Relaxed point defects in SrBiO3 (P21/c)

Each is one defect in a periodic cell, named by the atoms that it adds and removes. Nearby atoms may have rearranged, and its site needn't be the most stable one. Unless it was free, the lattice is the bulk crystal's, which may come from another functional.

O in place of one Bi atom (Bi15O49Sr16, charge -1), loosely relaxed in r2SCAN:
80
Lattice="-11.895 0 0.0002 -5.934 6.1284 8.4952 5.934 6.1284 -8.4952" pbc="T T T"
Bi -0.049 6.116 -8.421
O -5.65 6.068 -6.648
O 0.672 6.29 -6.435
Sr 3.286 5.747 -6.245
Sr -3.283 5.894 -6.029
O -7.267 4.158 -4.613
O -1.148 4.165 -4.644
O -7.98 7.447 -4.646
O -1.882 7.472 -4.571
O -4.788 7.076 -4.358
Bi -0.024 6.106 -4.247
O 1.09 8.083 -3.931
O -3.969 4.648 -3.785
O 1.808 4.803 -3.845
O -4.794 8.376 -3.737
Sr -5.858 3.606 -2.445
Sr -8.668 6.347 -2.368
Sr -3.382 6.469 -2.303
O -2.25 2.648 -2.235
O -8.315 2.829 -2.186
O -8.473 8.918 -2.203
Sr 0.102 3.414 -2.143
O -2.451 8.975 -2.078
Sr 0.048 9.431 -2.135
O -0.724 5.912 -2.034
O -6.304 6.027 -1.926
Sr -6.071 9.453 -1.943
O -10.749 1.656 -0.632
O -10.307 10.951 -0.603
O -10.149 5.02 -0.506
O -4.86 1.74 -0.439
O -4.157 4.99 -0.363
O -10.861 7.943 -0.373
O -4.722 7.987 -0.366
O -4.212 10.89 -0.422
Bi -8.944 3.031 0.015
Bi -2.943 3.066 -0.017
Bi -0.027 6.132 -0.041
Bi -8.991 9.191 0.02
Bi -2.99 9.163 0.001
Bi -5.921 6.081 0.084
O -7.053 10.425 0.347
O -1.814 1.109 0.364
O -7.58 7.385 0.44
O -1.293 10.359 0.375
O -1.112 4.366 0.512
O -1.798 7.438 0.47
O -7.729 1.105 0.583
O -7.138 4.394 0.576
Sr -8.923 5.85 2.012
O -11.39 6.432 2.018
Sr -5.98 2.704 2.1
Sr -2.836 5.789 2.11
O -5.269 6.396 2.066
Sr -6.003 8.906 2.084
Sr -11.951 9.001 2.135
O -3.515 9.365 2.087
O -9.589 3.269 2.242
O -3.586 3.35 2.17
O -9.503 9.443 2.217
Sr -12.022 2.37 2.478
O -7.751 7.419 3.575
O -7.088 4.238 3.774
O -13.169 4.207 3.875
O -13.804 7.32 3.872
Bi -3.047 3.063 4.228
Bi -8.843 3.205 4.24
Bi -11.875 6.103 4.238
Bi -5.951 6.135 4.236
Bi -14.851 9.133 4.253
Bi -8.829 9.106 4.25
O -9.884 4.993 4.629
O -4.706 8.038 4.641
O -4.104 4.851 4.714
O -10.604 7.951 4.674
O -6.707 5.76 6.404
Sr -14.886 6.393 6.372
O -12.399 5.861 6.488
Sr -9.112 6.438 6.483
Bi -6.007 6.107 8.349

O in place of one Bi atom (Bi15O49Sr16, charge -3), loosely relaxed in r2SCAN:
80
Lattice="-11.895 0 0.0002 -5.934 6.1284 8.4952 5.934 6.1284 -8.4952" pbc="T T T"
Bi -0.033 6.117 -8.455
O -5.635 6.242 -6.622
O 0.731 6.311 -6.466
Sr 3.352 5.748 -6.204
Sr -3.333 5.933 -5.997
O -1.143 4.151 -4.683
O -1.853 7.473 -4.693
O -7.222 4.113 -4.635
O -7.97 7.475 -4.635
Bi -0.007 6.089 -4.273
O -4.749 7.079 -4.198
O 1.108 8.077 -3.886
O -3.925 4.705 -3.758
O -4.813 8.479 -3.778
O 1.838 4.809 -3.748
Sr -5.875 3.635 -2.455
O -2.253 2.678 -2.243
O -8.29 2.773 -2.192
Sr -8.874 6.451 -2.242
Sr -3.27 6.472 -2.23
O -8.481 9.001 -2.192
O -2.351 8.958 -2.23
Sr 0.114 3.396 -2.129
Sr 0.091 9.458 -2.092
O -0.721 5.844 -2.018
O -6.586 5.899 -1.903
Sr -6.083 9.465 -1.928
O -10.76 1.669 -0.627
O -10.262 11.011 -0.587
O -4.919 1.798 -0.477
O -10.162 4.937 -0.495
O -10.774 7.825 -0.497
O -4.298 11.017 -0.521
O -4.219 4.962 -0.434
O -4.866 7.872 -0.449
Bi -8.925 3.015 0.012
Bi -2.977 3.05 -0.017
Bi -5.979 6.094 0.033
Bi -0.021 6.083 -0.011
Bi -2.987 9.179 -0.011
Bi -8.983 9.213 0.058
O -1.878 1.059 0.319
O -7.012 10.399 0.368
O -1.12 10.387 0.383
O -1.084 4.3 0.548
O -1.706 7.301 0.487
O -7.663 7.35 0.499
O -7.722 1.074 0.593
O -7.149 4.381 0.632
O -11.298 6.41 2.019
O -5.279 6.385 2.034
Sr -5.998 2.677 2.084
Sr -8.897 5.809 2.069
Sr -2.858 5.782 2.109
Sr -11.977 8.914 2.136
Sr -5.992 8.875 2.065
O -9.568 3.234 2.224
O -3.62 3.351 2.177
O -3.552 9.403 2.218
O -9.56 9.483 2.234
Sr -11.994 2.448 2.481
O -7.757 7.44 3.602
O -7.075 4.245 3.713
O -13.2 4.246 3.836
O -13.785 7.331 3.815
Bi -3.049 3.072 4.232
Bi -8.806 3.184 4.232
Bi -11.874 6.102 4.249
Bi -5.945 6.137 4.222
Bi -8.842 9.137 4.242
Bi -14.848 9.149 4.264
O -9.812 5.02 4.574
O -4.114 4.862 4.695
O -10.605 7.975 4.674
O -4.683 8.012 4.694
O -6.676 5.783 6.399
Sr -14.918 6.403 6.356
Sr -9.079 6.46 6.448
O -12.497 5.864 6.478
Bi -6.005 6.097 8.385

O in place of one Bi atom (Bi15O49Sr16, charge -5), loosely relaxed in r2SCAN:
80
Lattice="-11.895 0 0.0002 -5.934 6.1284 8.4952 5.934 6.1284 -8.4952" pbc="T T T"
Bi 0.019 6.104 -8.43
Sr 3.369 5.76 -6.566
Sr -3.203 5.876 -6.498
O 0.867 6.386 -6.42
O -5.57 6.319 -6.202
O -1.152 4.238 -4.761
O -1.918 7.327 -4.807
O -7.063 4.31 -4.627
O -7.83 7.206 -4.567
Bi -8.952 3.092 -4.197
Bi 0.022 6.107 -4.224
Bi -6.001 6.153 -4.197
Bi 2.886 9.18 -4.179
O -4.263 4.95 -3.831
O -4.825 7.897 -3.725
O 1.739 4.788 -3.514
O 1.132 8.094 -3.525
Sr -5.885 3.372 -2.171
O -6.61 5.868 -2.171
Sr -3.019 6.436 -2.216
Sr 0.016 3.199 -2.064
O -0.717 5.683 -2.085
Sr -9.042 6.472 -2.116
Sr -5.851 9.567 -2.142
O -8.287 2.79 -2.01
O -2.411 2.83 -1.999
O -8.232 8.901 -2.024
O -2.239 8.865 -2.005
Sr 0.161 9.875 -1.672
O -4.12 4.823 -0.646
O -4.771 1.923 -0.482
O -4.675 7.993 -0.535
O -4.084 10.9 -0.543
O -10.576 2.06 -0.299
O -9.851 4.98 -0.296
O -10.588 8.041 -0.343
O -9.809 10.926 -0.329
Bi -8.866 3.128 0.031
Bi -3.06 3.11 0.033
Bi -5.896 6.116 -0.012
Bi -0.04 6.112 -0.036
Bi -2.943 9.134 -0.012
Bi -8.818 9.169 0.028
O -7.065 4.165 0.399
O -7.029 10.251 0.415
O -7.786 1.307 0.531
O -1.98 1.452 0.521
O -1.316 4.28 0.519
O -1.913 7.329 0.489
O -7.742 7.408 0.515
O -1.252 10.221 0.453
Sr -11.969 2.569 1.883
O -3.756 3.465 2.017
O -3.57 9.451 2.012
Sr -6.067 2.624 2.123
O -9.534 3.343 2.08
Sr -8.945 5.843 2.099
O -5.106 6.465 2.136
Sr -5.967 8.893 2.145
O -9.508 9.423 2.059
Sr -2.73 5.769 2.213
Sr -11.954 8.884 2.156
O -11.312 6.42 2.272
O -7.11 4.444 3.458
O -7.608 7.356 3.599
O -12.911 4.32 3.71
O -13.574 7.332 3.782
Bi -5.914 6.106 4.038
Bi -8.876 3.061 4.244
Bi -8.863 9.207 4.214
Bi -11.923 6.111 4.295
O -4.886 7.871 4.692
O -10.17 5.013 4.788
O -4.227 5.016 4.757
O -10.787 7.846 4.797
O -6.865 5.764 5.942
O -12.645 5.854 6.27
Sr -9.095 6.542 6.484
Sr -15.202 6.518 6.561
O -5.971 6.317 6.935

O in place of one Bi atom (Bi15O49Sr16, charge -7), loosely relaxed in r2SCAN:
80
Lattice="-11.895 0 0.0002 -5.934 6.1284 8.4952 5.934 6.1284 -8.4952" pbc="T T T"
Bi 0.083 6.127 -8.387
Sr -3.389 6.053 -6.775
Sr 3.438 5.73 -6.623
O 0.981 6.391 -6.421
O -5.698 6.362 -6.137
O -1.063 4.088 -4.67
O -7.048 4.266 -4.697
O -2.104 7.125 -4.728
O -7.913 7.132 -4.555
Bi -0.036 6.099 -4.312
Bi -3.043 9.066 -4.254
Bi 2.963 3.085 -4.243
Bi 2.906 9.143 -4.191
Bi -6.072 6.108 -4.138
O -4.367 4.903 -3.681
O -4.938 7.83 -3.576
O 1.093 8.083 -3.593
O 1.703 4.765 -3.55
Sr -0.12 3.289 -2.401
O -8.245 2.675 -2.189
Sr -5.891 3.323 -2.175
O -6.788 5.718 -2.172
Sr -3.01 6.379 -2.158
Sr -9.156 6.468 -2.168
O -2.531 2.924 -2.08
O -0.647 5.74 -2.114
O -8.165 8.798 -1.995
O -2.197 8.76 -2.003
Sr -5.803 9.595 -2.03
Sr 0.111 9.79 -1.801
O -9.781 10.895 -0.567
O -3.927 10.9 -0.623
O -4.796 1.957 -0.465
O -4.156 4.865 -0.497
O -4.646 8.017 -0.456
O -11.138 2.465 -0.352
O -10.626 8.073 -0.356
O -10.393 1.168 -0.24
O -9.827 5.159 -0.24
Bi -8.895 3.093 -0.013
Bi -3.068 3.092 -0.002
Bi -11.859 6.077 -0.01
Bi -6.002 6.092 -0.001
Bi -2.896 9.134 -0.037
Bi -8.824 9.175 0.013
O -2.015 1.384 0.377
O -7.017 10.237 0.405
O -1.176 10.225 0.399
O -1.405 4.323 0.514
O -7.033 4.28 0.594
O -1.869 7.372 0.572
O -7.514 1.232 0.712
O -7.783 7.473 0.71
Sr -12.087 2.603 1.915
O -3.577 9.486 1.944
O -9.602 9.626 1.979
Sr -6.016 2.68 2.14
O -3.656 3.346 2.057
Sr -8.875 5.692 2.136
Sr -11.989 8.829 2.079
Sr -5.944 8.817 2.125
O -9.696 3.194 2.181
Sr -2.868 5.765 2.162
O -5.306 6.354 2.19
O -11.205 6.428 2.274
O -12.949 4.331 3.646
O -7.139 4.331 3.649
O -13.591 7.245 3.741
O -7.732 7.276 3.774
Bi -8.956 9.238 4.128
Bi -6.008 6.065 4.193
Bi -11.895 6.083 4.253
O -4.226 4.969 4.629
O -4.855 7.81 4.635
O -10.174 4.964 4.77
O -10.802 7.842 4.776
O -6.609 5.911 6.142
O -12.603 5.823 6.226
Sr -15.012 6.433 6.294
Sr -8.924 6.509 6.392

Sr in place of one Bi atom (Bi39O120Sr41, charge -1), relaxed in r2SCAN:
200
Lattice="-11.8815 6.1284 8.4953 -11.9085 6.1284 -8.4948 -5.934 -12.2568 8.4952" pbc="T T T"
O -13.777 1.266 -4.731
O -13.202 4.176 -4.721
Bi -14.877 3.047 -4.254
Bi -8.905 3.066 -4.234
Sr -11.905 6.129 -4.247
O -10.623 1.864 -3.798
O -16.633 8.03 -3.802
O -16.012 4.802 -3.749
O -9.963 4.783 -3.722
O -14.255 2.789 -2.217
O -8.262 2.763 -2.213
Sr -11.817 3.39 -2.16
Sr -14.956 0.305 -2.12
Sr -9.008 0.303 -2.121
Sr -17.753 3.377 -2.127
Sr -14.955 6.437 -2.137
O -12.522 -0.258 -2.028
O -18.467 5.871 -2.029
O -12.57 5.832 -1.941
O -16.709 -4.374 -0.562
O -16.13 -1.192 -0.455
O -16.719 1.747 -0.494
O -10.778 1.761 -0.511
O -4.825 1.753 -0.496
O -16.124 4.943 -0.455
O -16.719 7.881 -0.495
O -22.077 11.056 -0.493
O -10.181 -1.186 -0.448
O -10.176 4.947 -0.433
Bi -14.881 -3.07 -0.001
Bi -8.925 -3.065 0
Bi -17.843 -0.006 0
Bi -11.895 0.005 -0.002
Bi -5.945 -0.002 0.004
Bi -14.856 3.069 0.001
Bi -8.921 3.065 -0.015
Bi -17.84 6.124 -0.002
Bi -11.912 6.118 0.007
Bi -20.819 9.2 0.003
O -19.557 1.185 0.446
O -19.554 7.309 0.445
O -13.615 -4.945 0.457
O -18.96 -1.761 0.508
O -7.071 -1.755 0.499
O -13.019 -1.747 0.493
O -13.608 1.191 0.454
O -7.66 1.18 0.455
O -18.962 4.37 0.497
O -13.03 4.374 0.563
O -17.172 -5.833 1.941
O -11.269 -5.871 2.027
O -17.217 0.257 2.026
O -11.264 0.256 2.026
O -5.308 0.254 2.027
O -23.163 6.383 2.029
O -17.216 6.375 2.027
Sr -14.787 -6.438 2.141
Sr -11.985 -3.377 2.126
Sr -6.042 -3.383 2.126
Sr -20.73 -0.302 2.119
Sr -14.782 -0.305 2.119
Sr -8.832 -0.316 2.119
Sr -2.869 -0.326 2.123
Sr -6.047 2.747 2.129
Sr -17.921 2.751 2.13
Sr -11.97 2.75 2.142
Sr -20.727 5.817 2.119
Sr -14.782 5.812 2.133
Sr -23.866 8.881 2.13
Sr -17.922 8.872 2.118
Sr -17.922 -3.389 2.157
O -21.48 -2.76 2.212
O -15.483 -2.791 2.217
O -9.549 -2.808 2.22
O -3.619 -2.835 2.212
O -21.439 3.322 2.219
O -15.492 3.316 2.226
O -9.535 3.316 2.219
O -21.42 9.443 2.223
O -19.771 -4.776 3.706
O -7.796 -4.821 3.745
O -19.688 1.317 3.745
O -13.732 1.314 3.749
O -7.8 1.306 3.747
O -19.68 7.434 3.745
O -13.101 -8.032 3.802
O -13.726 -4.803 3.751
O -19.116 -1.86 3.794
O -13.14 -1.872 3.797
O -7.204 -1.881 3.794
O -25.038 4.244 3.798
O -13.145 4.25 3.809
O -19.095 4.251 3.798
Bi -11.892 -6.131 4.247
Bi -5.945 -6.133 4.244
Bi -20.832 -3.066 4.231
Bi -8.915 -3.064 4.247
Bi -23.786 0.002 4.243
Bi -17.833 -0.002 4.244
Bi -11.884 0.004 4.249
Bi -5.936 0.002 4.246
Bi -20.809 3.064 4.247
Bi -8.913 3.063 4.246
Bi -23.788 6.131 4.249
Bi -11.888 6.128 4.247
Bi -14.861 -3.047 4.254
Bi -14.863 3.064 4.251
Bi -17.833 6.126 4.252
O -10.029 -7.435 4.745
O -4.689 -4.256 4.697
O -16.535 -4.177 4.719
O -10.625 -4.247 4.699
O -15.963 -1.267 4.729
O -10.032 -1.307 4.749
O -22.524 1.877 4.696
O -16.581 1.885 4.697
O -10.631 1.882 4.701
O -21.932 4.811 4.748
O -10.039 4.818 4.735
O -16.573 8.001 4.699
O -21.94 -1.307 4.752
O -15.98 4.822 4.751
O -8.295 -9.443 6.275
O -20.198 -3.318 6.268
O -14.211 -3.293 6.283
O -8.28 -3.32 6.274
O -26.127 2.811 6.269
O -20.181 2.806 6.275
O -14.237 2.807 6.275
O -8.284 2.809 6.27
Sr -11.784 -8.876 6.363
Sr -5.86 -8.88 6.352
Sr -14.96 -5.803 6.367
Sr -8.997 -5.813 6.374
Sr -17.753 -2.754 6.364
Sr -23.697 -2.745 6.376
Sr -11.788 -2.746 6.367
Sr -26.838 0.315 6.361
Sr -20.893 0.312 6.377
Sr -14.939 0.319 6.382
Sr -8.992 0.318 6.378
Sr -23.698 3.377 6.364
Sr -17.745 3.374 6.369
Sr -11.802 3.377 6.37
Sr -14.94 6.445 6.387
O -12.52 -6.382 6.466
O -6.565 -6.385 6.467
O -18.458 -0.255 6.465
O -24.404 -0.247 6.467
O -12.503 -0.248 6.467
O -18.453 5.866 6.47
O -12.51 5.871 6.464
O -10.17 -7.309 8.037
O -16.721 -4.371 8.012
O -10.758 -4.373 7.995
O -22.066 -1.181 8.05
O -16.117 -1.188 8.04
O -10.165 -1.185 8.044
O -16.706 1.749 7.998
O -22.659 1.758 7.998
O -10.756 1.752 7.998
O -16.117 4.937 8.043
Bi -8.91 -9.193 8.509
Bi -11.884 -6.127 8.49
Bi -20.799 -3.071 8.492
Bi -14.858 -3.068 8.485
Bi -8.905 -3.063 8.493
Bi -29.708 0.01 8.486
Bi -23.781 0.003 8.497
Bi -17.832 -0.002 8.492
Bi -11.88 0.002 8.497
Bi -14.852 3.067 8.504
O -7.659 -11.08 8.917
O -13.595 -4.937 8.946
O -19.547 1.184 8.945
O -13.596 1.187 8.948
O -13.006 -7.881 8.989
O -19.543 -4.928 8.988
O -24.899 -1.755 8.99
O -18.955 -1.752 8.991
O -13.006 -1.75 8.99
O -12.989 4.369 8.975
O -17.199 -5.872 10.523
O -11.259 -5.866 10.519
O -17.208 0.248 10.521
Sr -14.769 -6.445 10.603
Sr -17.91 -3.378 10.619
Sr -11.967 -3.374 10.62
Sr -20.718 -0.319 10.612
Sr -14.771 -0.32 10.606
O -21.426 -2.81 10.718
O -15.474 -2.808 10.714
O -13.731 -4.822 12.238
O -13.137 -8 12.289
O -19.671 -4.818 12.254
O -19.079 -1.883 12.288
Bi -20.797 -3.064 12.742
Bi -14.848 -3.064 12.739
O -16.565 -4.251 13.18
O -15.979 -1.315 13.24
